Relaxed structures from a DFT study of Re on Mo's site beside a vacancy of S in free-standing monolayer 2H-MoS2

They can include metastable forms and reference structures, such as a clean host or a free molecule. Learned potentials proposed many of the starting structures, and made any amorphous part.

A slab (Mo35ReS71, charge +2, net moment 1 μB), relaxed in r2SCAN+rVV10:
107
Lattice="19.0338 0 0 -9.5169 16.4837 0 0 0 19" pbc="T T F"
S -0.001 1.817 7.882
S 3.161 1.859 7.926
S 15.871 1.86 7.929
S -1.601 4.546 7.94
S 1.599 4.545 7.938
S -7.964 15.574 7.922
S 7.962 15.575 7.924
S 6.34 1.841 7.986
S 9.517 1.839 7.998
S 12.693 1.841 7.989
S 4.763 4.581 7.987
S 7.932 4.583 8.004
S 11.102 4.582 8.006
S 14.27 4.58 7.99
S -3.178 7.314 7.993
S -0.001 7.312 7.976
S 3.177 7.314 7.991
S 6.348 7.325 8.005
S 9.517 7.327 8.011
S 12.685 7.325 8.007
S -4.767 10.07 8
S -1.591 10.066 7.991
S 1.59 10.067 7.991
S 4.766 10.071 8
S 7.933 10.072 8.003
S 11.1 10.071 8.003
S -6.358 12.823 7.982
S -3.178 12.819 7.986
S 0 12.82 7.989
S 3.178 12.82 7.988
S 6.357 12.824 7.984
S 9.516 12.814 7.978
S -4.765 15.571 7.964
S -1.589 15.574 7.987
S 1.589 15.574 7.988
S 4.765 15.572 7.967
Re 0 0.055 9.421
Mo 3.13 0.022 9.482
Mo 6.328 0.007 9.531
Mo 9.517 0.003 9.544
Mo 12.705 0.007 9.534
Mo 15.903 0.022 9.485
Mo -1.54 2.697 9.459
Mo 1.538 2.696 9.457
Mo 4.736 2.746 9.532
Mo 14.297 2.746 9.535
Mo -0.001 5.443 9.496
Mo 3.162 5.469 9.533
Mo 15.871 5.469 9.536
Mo -1.585 8.224 9.538
Mo 1.584 8.224 9.537
Mo -3.177 10.988 9.545
Mo 0 10.983 9.541
Mo 3.176 10.988 9.545
Mo -4.774 13.746 9.53
Mo -1.592 13.74 9.538
Mo 1.591 13.74 9.539
Mo 4.773 13.746 9.532
Mo -7.949 13.766 9.521
Mo 7.949 13.766 9.522
Mo 7.924 2.748 9.552
Mo 11.108 2.748 9.554
Mo 6.339 5.491 9.556
Mo 9.516 5.493 9.564
Mo 12.694 5.491 9.558
Mo 4.757 8.235 9.554
Mo 7.93 8.244 9.563
Mo 11.102 8.244 9.564
Mo 14.276 8.235 9.555
Mo 6.352 11 9.552
Mo 9.517 10.998 9.553
Mo 12.681 11 9.551
S 3.087 1.821 11.048
S -1.54 4.485 11.045
S 1.54 4.484 11.043
S -8.003 15.679 11.023
S 8.004 15.679 11.024
S 6.319 1.828 11.092
S 9.516 1.828 11.104
S 12.713 1.828 11.095
S 15.947 1.822 11.051
S 4.74 4.565 11.097
S 7.924 4.573 11.112
S 11.108 4.573 11.114
S 14.293 4.566 11.1
S -3.159 7.302 11.096
S 0 7.276 11.074
S 3.158 7.301 11.094
S 6.338 7.323 11.112
S 9.516 7.327 11.118
S 12.694 7.324 11.114
S -4.761 10.078 11.103
S -1.586 10.062 11.093
S 1.585 10.062 11.092
S 4.76 10.077 11.103
S 7.931 10.085 11.112
S 11.102 10.085 11.112
S -3.185 12.831 11.089
S -0.001 12.822 11.091
S 3.184 12.83 11.091
S -6.365 12.855 11.089
S 6.364 12.855 11.09
S 9.517 12.85 11.091
S -4.804 15.591 11.065
S -1.6 15.572 11.09
S 1.598 15.572 11.092
S 4.804 15.591 11.068

A slab (Mo35ReS71, charge +1), relaxed in r2SCAN+rVV10:
107
Lattice="19.0338 0 0 -9.5169 16.4837 0 0 0 19" pbc="T T F"
S -0.001 1.818 7.88
S 3.164 1.86 7.923
S 15.869 1.86 7.925
S -1.602 4.548 7.936
S 1.6 4.548 7.935
S -7.963 15.573 7.92
S 7.961 15.574 7.922
S 6.343 1.842 7.982
S 9.517 1.839 7.995
S 12.691 1.842 7.985
S 4.765 4.583 7.983
S 7.933 4.583 8.001
S 11.101 4.583 8.002
S 14.268 4.582 7.986
S -3.179 7.316 7.987
S 0 7.316 7.972
S 3.178 7.317 7.986
S 6.348 7.326 8.001
S 9.517 7.326 8.007
S 12.685 7.325 8.002
S -4.766 10.07 7.996
S -1.59 10.068 7.987
S 1.589 10.068 7.987
S 4.765 10.071 7.996
S 7.933 10.07 7.999
S 11.101 10.07 7.999
S -6.356 12.821 7.978
S -3.176 12.818 7.983
S 0 12.82 7.986
S 3.176 12.819 7.985
S 6.355 12.821 7.979
S 9.516 12.812 7.974
S -4.762 15.571 7.961
S -1.587 15.573 7.984
S 1.588 15.573 7.986
S 4.762 15.571 7.964
Re 0 0.055 9.418
Mo 3.131 0.021 9.479
Mo 6.33 0.008 9.53
Mo 9.517 0.004 9.544
Mo 12.703 0.008 9.533
Mo 15.902 0.021 9.482
Mo -1.54 2.698 9.455
Mo 1.54 2.698 9.453
Mo 4.737 2.748 9.529
Mo 14.296 2.748 9.532
Mo 0 5.446 9.493
Mo 3.163 5.47 9.53
Mo 15.87 5.471 9.532
Mo -1.586 8.225 9.536
Mo 1.585 8.225 9.536
Mo -3.176 10.988 9.544
Mo 0 10.984 9.541
Mo 3.176 10.988 9.544
Mo 6.352 10.999 9.55
Mo 9.517 10.996 9.55
Mo 12.681 10.999 9.549
Mo -4.773 13.745 9.528
Mo -1.591 13.739 9.538
Mo 1.591 13.739 9.54
Mo 4.772 13.745 9.53
Mo -7.949 13.764 9.517
Mo 7.948 13.764 9.518
Mo 7.925 2.748 9.55
Mo 11.109 2.748 9.552
Mo 6.341 5.492 9.554
Mo 9.517 5.495 9.562
Mo 12.692 5.492 9.556
Mo 4.757 8.236 9.552
Mo 7.93 8.243 9.561
Mo 11.103 8.243 9.562
Mo 14.276 8.236 9.553
S 3.089 1.822 11.045
S 15.945 1.822 11.048
S -1.541 4.487 11.042
S 1.542 4.487 11.041
S -8.003 15.677 11.02
S 8.004 15.677 11.021
S 6.319 1.83 11.093
S 9.516 1.83 11.105
S 12.713 1.83 11.095
S 4.741 4.567 11.097
S 7.925 4.574 11.113
S 11.108 4.575 11.115
S 14.292 4.568 11.1
S -3.16 7.303 11.096
S 0 7.278 11.073
S 3.159 7.302 11.095
S 6.339 7.324 11.113
S 9.516 7.327 11.12
S 12.694 7.324 11.115
S -4.761 10.078 11.104
S -1.586 10.062 11.094
S 1.585 10.061 11.094
S 4.76 10.077 11.104
S 7.932 10.084 11.112
S 11.102 10.084 11.112
S -3.185 12.83 11.091
S -0.001 12.822 11.093
S 3.184 12.83 11.092
S 9.517 12.849 11.089
S -6.365 12.854 11.088
S 6.365 12.853 11.089
S -4.803 15.59 11.063
S -1.599 15.573 11.091
S 1.598 15.573 11.093
S 4.803 15.59 11.065

A slab (Mo35ReS71, charge +1, net moment 2 μB), relaxed in r2SCAN+rVV10:
107
Lattice="19.0338 0 0 -9.5169 16.4837 0 0 0 19" pbc="T T F"
S 0 1.802 7.921
S 3.165 1.854 7.935
S 15.868 1.854 7.933
S -1.602 4.563 7.93
S 1.602 4.563 7.93
S -7.924 15.55 7.893
S 7.924 15.55 7.892
S 6.341 1.84 7.983
S 9.516 1.837 7.993
S 12.691 1.84 7.982
S 4.761 4.58 7.985
S 7.931 4.58 7.996
S 11.102 4.58 7.996
S 14.272 4.58 7.984
S -3.177 7.318 7.981
S 0 7.325 7.963
S 3.177 7.318 7.981
S 6.346 7.321 7.992
S 9.517 7.32 7.996
S 12.687 7.321 7.991
S -4.761 10.068 7.983
S -1.589 10.072 7.976
S 1.588 10.073 7.976
S 4.761 10.067 7.983
S 7.93 10.063 7.982
S 11.103 10.063 7.982
S -6.345 12.813 7.964
S -3.174 12.821 7.975
S 0 12.823 7.978
S 3.173 12.821 7.975
S 6.344 12.813 7.964
S 9.517 12.803 7.953
S -4.761 15.574 7.964
S -1.587 15.574 7.981
S 1.586 15.574 7.981
S 4.761 15.574 7.963
Re 9.517 16.445 9.374
Mo 3.138 0.017 9.486
Mo 6.332 0.005 9.529
Mo 9.517 0.002 9.54
Mo 12.701 0.005 9.528
Mo 15.895 0.017 9.485
Mo 4.742 2.744 9.531
Mo 7.925 2.748 9.548
Mo 11.108 2.748 9.548
Mo 14.292 2.744 9.529
Mo -1.535 2.752 9.465
Mo 1.535 2.752 9.466
Mo -3.161 5.48 9.531
Mo 0 5.465 9.491
Mo 3.16 5.481 9.532
Mo 6.339 5.492 9.55
Mo 12.694 5.492 9.549
Mo -1.585 8.234 9.526
Mo 1.584 8.234 9.527
Mo 4.757 8.236 9.542
Mo 7.93 8.24 9.548
Mo 11.104 8.24 9.548
Mo 14.276 8.236 9.541
Mo -3.175 10.99 9.533
Mo 0 10.988 9.53
Mo 3.174 10.99 9.533
Mo 6.349 10.992 9.534
Mo 9.517 10.989 9.53
Mo 12.685 10.992 9.534
Mo -7.939 13.75 9.498
Mo -4.769 13.742 9.521
Mo -1.59 13.739 9.532
Mo 1.589 13.739 9.532
Mo 4.769 13.742 9.521
Mo 7.938 13.75 9.498
Mo 9.517 5.492 9.554
S 3.086 1.838 11.041
S 15.947 1.838 11.039
S -8.003 15.647 11.003
S 8.002 15.647 11.002
S 6.324 1.826 11.092
S 9.517 1.828 11.101
S 12.709 1.827 11.091
S -1.537 4.519 11.058
S 1.536 4.52 11.058
S 4.741 4.569 11.092
S 7.925 4.575 11.108
S 11.108 4.575 11.107
S 14.292 4.569 11.09
S -3.16 7.313 11.086
S 0 7.297 11.068
S 3.159 7.314 11.087
S 6.339 7.326 11.104
S 9.517 7.327 11.106
S 12.694 7.325 11.103
S -4.76 10.077 11.091
S -1.585 10.068 11.084
S 1.585 10.069 11.085
S 4.759 10.077 11.091
S 7.932 10.082 11.094
S 11.102 10.082 11.094
S -6.362 12.843 11.072
S -3.182 12.828 11.084
S 0 12.821 11.086
S 3.182 12.828 11.084
S 6.362 12.843 11.072
S 9.517 12.84 11.062
S -4.797 15.584 11.064
S -1.597 15.569 11.089
S 1.596 15.569 11.089
S 4.796 15.584 11.063

A slab (Mo35ReS71, net moment 1 μB), relaxed in r2SCAN+rVV10:
107
Lattice="19.0338 0 0 -9.5169 16.4837 0 0 0 19" pbc="T T F"
S 0.004 1.8 7.876
S 3.169 1.847 7.933
S 15.878 1.855 7.944
S -1.595 4.547 7.944
S 1.6 4.571 7.924
S -7.932 15.566 7.911
S 7.922 15.554 7.9
S 6.343 1.84 7.992
S 9.519 1.838 8.009
S 12.696 1.841 7.997
S 4.764 4.582 7.989
S 7.934 4.58 8.012
S 11.106 4.579 8.015
S 14.276 4.577 7.999
S -3.175 7.313 7.996
S -0.002 7.328 7.972
S 3.177 7.322 7.988
S 6.347 7.324 8.006
S 9.519 7.322 8.014
S 12.69 7.321 8.012
S -4.762 10.068 8.003
S -1.591 10.073 7.993
S 1.586 10.074 7.99
S 4.761 10.069 7.998
S 7.931 10.066 7.999
S 11.104 10.066 8.002
S -6.347 12.817 7.98
S -3.175 12.82 7.993
S -0.003 12.823 7.995
S 3.169 12.82 7.989
S 6.343 12.813 7.976
S 9.516 12.807 7.967
S -4.757 15.572 7.972
S -1.587 15.574 7.997
S 1.584 15.574 7.996
S 4.751 15.57 7.968
Re 19.005 0.001 9.375
Mo 1.519 2.747 9.44
Mo 3.141 0.02 9.49
Mo 6.331 0.006 9.542
Mo 12.701 0.004 9.542
Mo 15.891 0.012 9.486
Mo -1.501 2.709 9.467
Mo 4.736 2.75 9.531
Mo 14.303 2.746 9.542
Mo -3.155 5.467 9.541
Mo 0.003 5.463 9.495
Mo 3.158 5.477 9.53
Mo -1.585 8.231 9.541
Mo 1.585 8.233 9.537
Mo -0.001 10.987 9.547
Mo 3.173 10.99 9.548
Mo 6.348 10.996 9.549
Mo 9.516 10.994 9.547
Mo -4.771 13.746 9.536
Mo -1.591 13.74 9.55
Mo 1.588 13.739 9.548
Mo 4.767 13.742 9.532
Mo 7.938 13.756 9.506
Mo 11.087 13.759 9.507
Mo 9.516 0.003 9.557
Mo 7.924 2.746 9.562
Mo 11.112 2.746 9.565
Mo 6.339 5.492 9.56
Mo 9.518 5.492 9.571
Mo 12.699 5.489 9.567
Mo -4.753 8.234 9.561
Mo 4.755 8.237 9.555
Mo 7.93 8.242 9.564
Mo 11.105 8.241 9.567
Mo -6.35 10.997 9.553
Mo -3.175 10.99 9.552
S 3.067 1.841 11.039
S -8.021 15.674 11.002
S 7.998 15.662 11.014
S 6.312 1.831 11.102
S 9.516 1.829 11.117
S 12.72 1.826 11.106
S 15.966 1.822 11.052
S -1.52 4.494 11.059
S 1.532 4.506 11.057
S 4.733 4.567 11.098
S 7.922 4.575 11.121
S 11.112 4.573 11.124
S 14.302 4.563 11.109
S -3.154 7.301 11.103
S 0.001 7.289 11.075
S 3.157 7.304 11.097
S 6.336 7.324 11.117
S 9.517 7.328 11.124
S 12.698 7.323 11.122
S -4.76 10.077 11.11
S -1.585 10.064 11.101
S 1.585 10.064 11.098
S 4.759 10.077 11.105
S 7.931 10.085 11.11
S 11.1 10.086 11.112
S -3.186 12.83 11.1
S -0.001 12.821 11.103
S 3.183 12.828 11.097
S -6.37 12.855 11.089
S 6.364 12.85 11.086
S 9.514 12.851 11.078
S -4.803 15.59 11.074
S -1.6 15.573 11.104
S 1.597 15.571 11.104
S 4.798 15.585 11.071

A slab (Mo35ReS71, net moment 3 μB), relaxed in r2SCAN+rVV10:
107
Lattice="19.0338 0 0 -9.5169 16.4837 0 0 0 19" pbc="T T F"
S 3.215 1.829 7.897
S 15.82 1.829 7.893
S -1.601 4.605 7.908
S 1.6 4.605 7.909
S -7.917 15.54 7.897
S 7.919 15.54 7.895
S 0 1.802 7.976
S 6.36 1.833 7.967
S 9.516 1.832 7.984
S 12.673 1.833 7.965
S 4.768 4.585 7.97
S 7.934 4.581 7.989
S 11.098 4.582 7.987
S 14.264 4.586 7.967
S -3.179 7.334 7.975
S 0 7.334 7.967
S 3.178 7.334 7.975
S 6.347 7.328 7.991
S 9.516 7.327 7.997
S 12.685 7.329 7.99
S -4.761 10.073 7.99
S -1.588 10.077 7.984
S 1.587 10.076 7.984
S 4.76 10.073 7.99
S 7.93 10.068 7.99
S 11.104 10.068 7.99
S -6.342 12.81 7.97
S -3.17 12.817 7.981
S -0.001 12.819 7.985
S 3.169 12.817 7.981
S 6.341 12.81 7.969
S 9.517 12.804 7.965
S -4.751 15.562 7.958
S -1.583 15.566 7.979
S 1.581 15.565 7.978
S 4.75 15.562 7.957
Mo 1.626 2.758 9.411
Mo 17.407 2.758 9.409
Re 9.517 16.418 9.386
Mo 3.155 0.011 9.48
Mo 6.341 0.002 9.523
Mo 9.517 0 9.537
Mo 12.692 0.003 9.521
Mo 15.878 0.012 9.476
Mo 4.759 2.739 9.508
Mo 7.93 2.746 9.539
Mo 11.104 2.746 9.538
Mo 14.275 2.74 9.505
Mo -3.166 5.489 9.512
Mo -0.001 5.475 9.492
Mo 3.164 5.489 9.514
Mo 6.343 5.493 9.54
Mo 9.516 5.493 9.549
Mo 12.689 5.493 9.538
Mo -4.758 8.24 9.543
Mo -1.587 8.239 9.531
Mo 1.586 8.238 9.531
Mo 4.757 8.24 9.544
Mo -6.348 10.993 9.543
Mo -3.174 10.99 9.542
Mo -0.001 10.988 9.541
Mo 3.173 10.99 9.542
Mo 6.348 10.993 9.542
Mo 9.517 10.99 9.54
Mo -7.933 13.747 9.506
Mo -4.764 13.74 9.526
Mo -1.588 13.738 9.538
Mo 1.588 13.738 9.538
Mo 4.763 13.739 9.524
Mo 7.932 13.747 9.505
Mo 7.929 8.242 9.551
Mo 11.104 8.242 9.551
S 3.116 1.837 11.035
S 15.916 1.839 11.033
S -1.559 4.512 11.036
S 1.557 4.513 11.037
S -7.987 15.643 11.011
S 7.986 15.644 11.009
S 6.33 1.829 11.083
S 9.518 1.829 11.095
S 12.705 1.829 11.08
S 4.741 4.565 11.073
S 7.925 4.574 11.1
S 11.109 4.574 11.099
S 14.291 4.564 11.071
S -3.163 7.308 11.086
S -0.001 7.296 11.07
S 3.162 7.308 11.087
S 6.339 7.321 11.103
S 9.517 7.325 11.107
S 12.694 7.32 11.102
S -4.759 10.075 11.099
S -1.586 10.067 11.095
S 1.585 10.066 11.095
S 4.759 10.076 11.099
S 7.931 10.08 11.102
S 11.102 10.08 11.102
S -6.358 12.843 11.082
S -3.181 12.828 11.092
S 0 12.823 11.095
S 3.18 12.829 11.091
S 6.357 12.844 11.081
S 9.516 12.841 11.071
S -4.788 15.584 11.062
S -1.595 15.572 11.089
S 1.595 15.572 11.088
S 4.788 15.585 11.058

A slab (Mo35ReS71, charge +1), relaxed in HSE06:
107
Lattice="18.902 0 0 -9.451 16.3696 0 0 0 19" pbc="T T F"
S 0 1.811 7.889
S 3.14 1.851 7.933
S 15.762 1.85 7.933
S -1.591 4.516 7.945
S 1.591 4.516 7.945
S -7.907 15.466 7.931
S 7.908 15.466 7.931
S 6.298 1.83 7.991
S 9.451 1.826 8.001
S 12.604 1.83 7.99
S 4.731 4.551 7.993
S 7.877 4.552 8.008
S 11.024 4.552 8.008
S 14.17 4.551 7.993
S -3.157 7.266 7.994
S 0 7.265 7.98
S 3.157 7.266 7.994
S 6.305 7.275 8.009
S 9.451 7.276 8.014
S 12.597 7.275 8.009
S -4.733 10.001 8.003
S -1.579 9.998 7.994
S 1.579 9.998 7.994
S 4.733 10.001 8.003
S 7.878 10.001 8.007
S 11.024 10.001 8.007
S -6.312 12.733 7.987
S -3.155 12.73 7.99
S 0 12.731 7.992
S 3.154 12.73 7.99
S 6.312 12.733 7.987
S 9.451 12.724 7.984
S -4.729 15.463 7.97
S -1.577 15.465 7.991
S 1.576 15.465 7.991
S 4.729 15.463 7.97
Re 0 0.059 9.422
Mo 3.109 0.02 9.482
Mo 6.286 0.008 9.53
Mo 9.451 0.004 9.541
Mo 12.616 0.008 9.53
Mo 15.793 0.02 9.481
Mo -1.531 2.68 9.455
Mo 1.53 2.68 9.455
Mo 4.704 2.73 9.531
Mo 11.032 2.729 9.55
Mo 14.198 2.73 9.53
Mo 0 5.408 9.494
Mo 3.142 5.433 9.532
Mo 15.76 5.433 9.531
Mo -1.575 8.169 9.535
Mo 1.575 8.169 9.535
Mo -3.154 10.912 9.543
Mo 0 10.908 9.539
Mo 3.154 10.912 9.543
Mo 6.308 10.923 9.549
Mo 12.593 10.923 9.549
Mo -1.58 13.644 9.537
Mo 1.58 13.644 9.537
Mo -7.893 13.67 9.52
Mo -4.739 13.65 9.528
Mo 4.739 13.65 9.528
Mo 7.893 13.669 9.519
Mo 7.87 2.729 9.55
Mo 6.297 5.454 9.555
Mo 9.451 5.457 9.561
Mo 12.605 5.454 9.554
Mo 4.724 8.179 9.552
Mo 7.876 8.187 9.561
Mo 11.026 8.187 9.561
Mo 14.178 8.179 9.552
Mo 9.451 10.921 9.551
S 3.068 1.809 11.041
S 15.834 1.809 11.04
S -1.532 4.459 11.035
S 1.532 4.459 11.035
S -7.944 15.567 11.018
S 7.944 15.567 11.018
S 6.276 1.817 11.085
S 9.451 1.817 11.095
S 12.626 1.817 11.085
S 4.709 4.536 11.091
S 7.871 4.543 11.105
S 11.031 4.543 11.105
S 14.193 4.536 11.091
S 0 7.228 11.064
S -3.138 7.253 11.087
S 3.138 7.253 11.087
S 6.295 7.273 11.105
S 9.451 7.277 11.111
S 12.607 7.273 11.105
S -4.727 10.008 11.095
S -1.574 9.992 11.085
S 1.574 9.993 11.085
S 4.727 10.008 11.095
S 7.876 10.015 11.103
S 11.025 10.014 11.103
S -3.162 12.741 11.082
S 0 12.733 11.083
S 3.161 12.741 11.082
S -6.319 12.764 11.081
S 6.319 12.764 11.081
S 9.451 12.76 11.083
S -4.769 15.482 11.055
S -1.587 15.465 11.082
S 1.587 15.465 11.082
S 4.769 15.482 11.055

A slab (Mo35ReS71, net moment 1 μB), relaxed in HSE06:
107
Lattice="18.902 0 0 -9.451 16.3696 0 0 0 19" pbc="T T F"
S 0.01 1.795 7.883
S 3.165 1.824 7.93
S 15.768 1.845 7.949
S 1.589 4.556 7.923
S 7.867 15.443 7.908
S -7.883 15.464 7.931
S 6.306 1.824 7.996
S 9.455 1.824 8.014
S 12.608 1.828 8.003
S -1.583 4.509 7.959
S 7.882 4.55 8.016
S 11.031 4.549 8.022
S 14.178 4.546 8.008
S 4.734 4.553 7.99
S -3.153 7.261 8.009
S -0.004 7.278 7.984
S 3.155 7.278 7.994
S 6.305 7.277 8.012
S 9.455 7.274 8.023
S 12.603 7.272 8.023
S -4.73 9.999 8.017
S -1.581 10.002 8.006
S 1.573 10.005 8.001
S 4.728 10.002 8.006
S 7.877 9.999 8.01
S 11.027 9.999 8.015
S -6.306 12.731 7.995
S -3.154 12.73 8.006
S -0.005 12.733 8.005
S 3.145 12.729 7.997
S 6.299 12.725 7.986
S 9.45 12.721 7.982
S -4.725 15.461 7.983
S -1.576 15.463 8.005
S 1.571 15.464 8.003
S 4.714 15.459 7.973
Re 18.85 0.014 9.387
Mo 1.536 2.736 9.419
Mo 3.124 0.02 9.494
Mo 6.289 0.006 9.542
Mo 12.611 0.003 9.54
Mo 15.777 0.009 9.484
Mo -1.501 2.668 9.469
Mo 4.71 2.731 9.523
Mo 14.204 2.725 9.542
Mo -3.134 5.427 9.544
Mo 0.003 5.425 9.498
Mo 3.14 5.444 9.524
Mo -1.574 8.174 9.546
Mo 1.574 8.176 9.539
Mo 3.15 10.913 9.549
Mo 1.576 13.643 9.548
Mo 4.731 13.646 9.532
Mo -4.738 13.65 9.541
Mo 7.88 13.662 9.512
Mo 11.008 13.666 9.514
Mo 9.45 0.002 9.555
Mo 7.872 2.728 9.558
Mo 11.036 2.727 9.563
Mo 6.298 5.456 9.555
Mo 9.454 5.455 9.57
Mo 12.611 5.451 9.568
Mo -4.721 8.176 9.565
Mo 4.723 8.182 9.553
Mo 7.876 8.186 9.565
Mo 11.029 8.185 9.57
Mo -6.307 10.923 9.558
Mo -3.154 10.913 9.557
Mo -0.002 10.911 9.551
Mo 6.304 10.92 9.551
Mo 9.449 10.92 9.552
Mo -1.581 13.644 9.553
S 3.059 1.834 11.028
S 15.847 1.798 11.049
S -1.511 4.453 11.046
S 1.532 4.476 11.043
S -7.969 15.571 10.997
S 7.925 15.552 11.019
S 6.272 1.821 11.09
S 9.451 1.817 11.106
S 12.631 1.813 11.096
S 4.703 4.537 11.083
S 7.868 4.544 11.109
S 11.034 4.541 11.116
S 14.202 4.53 11.103
S -3.132 7.248 11.099
S 0.002 7.237 11.07
S 3.138 7.253 11.087
S 6.293 7.273 11.106
S 9.45 7.277 11.117
S 12.609 7.272 11.116
S -4.728 10.007 11.107
S -1.574 9.994 11.098
S 1.574 9.994 11.093
S 4.725 10.007 11.098
S 7.875 10.015 11.105
S 11.022 10.016 11.109
S -3.163 12.741 11.097
S -0.001 12.733 11.097
S 3.159 12.739 11.09
S -6.327 12.768 11.087
S 6.315 12.761 11.08
S 9.446 12.764 11.077
S -4.766 15.483 11.069
S -1.588 15.466 11.097
S 1.585 15.463 11.094
S 4.761 15.476 11.061

A slab (Mo35ReS71, charge -1, net moment 2 μB), relaxed in r2SCAN+rVV10:
107
Lattice="19.0338 0 0 -9.5169 16.4837 0 0 0 19" pbc="T T F"
S 0 1.805 7.875
S 3.2 1.829 7.913
S 15.833 1.829 7.913
S -1.591 4.583 7.927
S 1.59 4.583 7.927
S -7.92 15.565 7.912
S 7.92 15.565 7.911
S 6.353 1.834 7.988
S 9.517 1.833 8.006
S 12.68 1.834 7.988
S 4.763 4.582 7.987
S 7.932 4.581 8.01
S 11.101 4.581 8.01
S 14.27 4.582 7.987
S -3.175 7.326 7.994
S 0 7.331 7.981
S 3.174 7.326 7.994
S 6.345 7.328 8.012
S 9.517 7.328 8.018
S 12.688 7.329 8.012
S -4.761 10.073 8.009
S -1.587 10.074 8.002
S 1.586 10.074 8.002
S 4.76 10.073 8.009
S 7.93 10.074 8.009
S 11.103 10.074 8.009
S -6.344 12.82 7.985
S -3.168 12.815 7.998
S 0 12.818 8.002
S 3.167 12.815 7.998
S 6.343 12.819 7.985
S 9.517 12.817 7.977
S -4.742 15.56 7.967
S -1.58 15.565 7.997
S 1.58 15.566 7.997
S 4.742 15.56 7.967
Re 0 0.008 9.38
Mo 1.571 2.711 9.415
Mo 17.462 2.711 9.415
Mo 3.164 0.012 9.485
Mo 6.341 0 9.54
Mo 12.693 0 9.54
Mo 15.869 0.012 9.485
Mo 4.744 2.741 9.524
Mo 14.289 2.741 9.524
Mo -3.159 5.475 9.527
Mo -0.001 5.469 9.504
Mo 3.158 5.475 9.527
Mo -1.584 8.235 9.548
Mo 1.583 8.234 9.548
Mo -4.761 13.742 9.539
Mo 4.761 13.742 9.539
Mo -7.939 13.766 9.513
Mo 7.938 13.766 9.513
Mo 9.517 -0.001 9.557
Mo 7.927 2.745 9.559
Mo 11.107 2.745 9.559
Mo 6.338 5.491 9.559
Mo 9.517 5.494 9.57
Mo 12.695 5.491 9.559
Mo -4.754 8.238 9.562
Mo 4.753 8.238 9.562
Mo 7.929 8.246 9.57
Mo 11.104 8.246 9.57
Mo -6.348 11.001 9.559
Mo -3.172 10.989 9.559
Mo 0 10.987 9.558
Mo 3.171 10.989 9.559
Mo 6.348 11.001 9.558
Mo 9.517 11.002 9.555
Mo -1.587 13.736 9.555
Mo 1.586 13.736 9.555
S 3.089 1.824 11.044
S 15.944 1.825 11.044
S -1.54 4.48 11.041
S 1.54 4.48 11.04
S -8.003 15.687 11.01
S 8.002 15.686 11.01
S 6.318 1.828 11.098
S 9.517 1.829 11.114
S 12.715 1.828 11.098
S 4.731 4.561 11.091
S 7.922 4.574 11.118
S 11.112 4.574 11.118
S 14.302 4.561 11.092
S -3.157 7.298 11.102
S 0 7.288 11.084
S 3.156 7.298 11.102
S 6.336 7.322 11.119
S 9.517 7.329 11.125
S 12.697 7.322 11.119
S -4.76 10.078 11.114
S -1.585 10.063 11.11
S 1.585 10.063 11.11
S 4.759 10.078 11.114
S 7.932 10.09 11.117
S 11.101 10.09 11.117
S -3.181 12.828 11.107
S 0 12.821 11.112
S 3.181 12.828 11.107
S -6.365 12.86 11.094
S 6.364 12.86 11.094
S 9.516 12.865 11.083
S -4.789 15.585 11.073
S -1.596 15.571 11.107
S 1.595 15.571 11.107
S 4.789 15.585 11.073

A slab (Mo35ReS71, charge -1), relaxed in r2SCAN+rVV10:
107
Lattice="19.0338 0 0 -9.5169 16.4837 0 0 0 19" pbc="T T F"
S 0.001 1.784 7.87
S -1.594 4.57 7.936
S 1.595 4.574 7.931
S -7.904 15.543 7.892
S 7.899 15.539 7.89
S 6.334 1.839 8.003
S 9.518 1.837 8.021
S 12.702 1.838 8.005
S 3.143 1.851 7.954
S 15.893 1.852 7.958
S 4.753 4.576 8.001
S 7.928 4.574 8.023
S 11.108 4.573 8.024
S 14.282 4.574 8.005
S -3.174 7.318 7.996
S 3.174 7.32 7.994
S 6.342 7.316 8.013
S 9.517 7.313 8.02
S 12.693 7.315 8.015
S -0.001 7.35 7.963
S -4.758 10.066 8.002
S -1.589 10.083 7.992
S 1.588 10.083 7.992
S 4.757 10.067 8.002
S 7.927 10.057 8
S 11.107 10.057 8
S -6.337 12.807 7.973
S -3.17 12.824 7.994
S -0.001 12.83 7.999
S 3.168 12.824 7.994
S 6.336 12.807 7.973
S 9.516 12.795 7.955
S -4.755 15.573 7.972
S -1.586 15.577 8.005
S 1.585 15.577 8.006
S 4.753 15.572 7.973
Re 9.509 16.434 9.326
Mo 3.137 0.003 9.489
Mo 6.328 0.003 9.549
Mo 15.896 -0.001 9.49
Mo 4.723 2.746 9.54
Mo 14.312 2.744 9.543
Mo -1.451 2.771 9.465
Mo 1.457 2.776 9.459
Mo -3.148 5.475 9.542
Mo 0.001 5.494 9.491
Mo 3.149 5.477 9.539
Mo -1.583 8.243 9.539
Mo 1.583 8.243 9.538
Mo -6.347 10.993 9.549
Mo -0.001 10.994 9.549
Mo 6.346 10.992 9.549
Mo 9.517 10.987 9.54
Mo -4.768 13.744 9.534
Mo 4.766 13.743 9.535
Mo 7.937 13.746 9.493
Mo 11.095 13.747 9.493
Mo 9.516 0.002 9.567
Mo 12.705 0.003 9.551
Mo 7.918 2.742 9.573
Mo 11.116 2.742 9.575
Mo 6.331 5.487 9.569
Mo 9.517 5.487 9.579
Mo 12.703 5.487 9.572
Mo -4.751 8.235 9.561
Mo 4.751 8.236 9.56
Mo 7.927 8.236 9.568
Mo 11.107 8.236 9.568
Mo -3.174 10.993 9.552
Mo 3.173 10.993 9.551
Mo -1.59 13.742 9.555
Mo 1.589 13.741 9.555
S 3.032 1.841 11.036
S 16.003 1.837 11.039
S -8.028 15.659 10.99
S 8.023 15.656 10.994
S 6.302 1.826 11.112
S 9.516 1.828 11.126
S 12.731 1.825 11.114
S -1.5 4.524 11.081
S 1.503 4.525 11.079
S 4.721 4.561 11.107
S 7.918 4.572 11.129
S 11.115 4.571 11.13
S 14.313 4.56 11.111
S -3.15 7.306 11.103
S 0 7.308 11.076
S 3.15 7.307 11.101
S 6.332 7.322 11.122
S 9.517 7.325 11.127
S 12.702 7.322 11.123
S -4.759 10.078 11.109
S -1.585 10.072 11.102
S 1.585 10.071 11.101
S 4.758 10.078 11.108
S 7.932 10.083 11.108
S 11.101 10.084 11.108
S -3.187 12.831 11.102
S -0.001 12.824 11.108
S 3.185 12.83 11.102
S 6.367 12.85 11.084
S 9.517 12.847 11.064
S -6.369 12.851 11.084
S -4.808 15.586 11.075
S -1.602 15.572 11.112
S 1.6 15.571 11.113
S 4.806 15.584 11.077
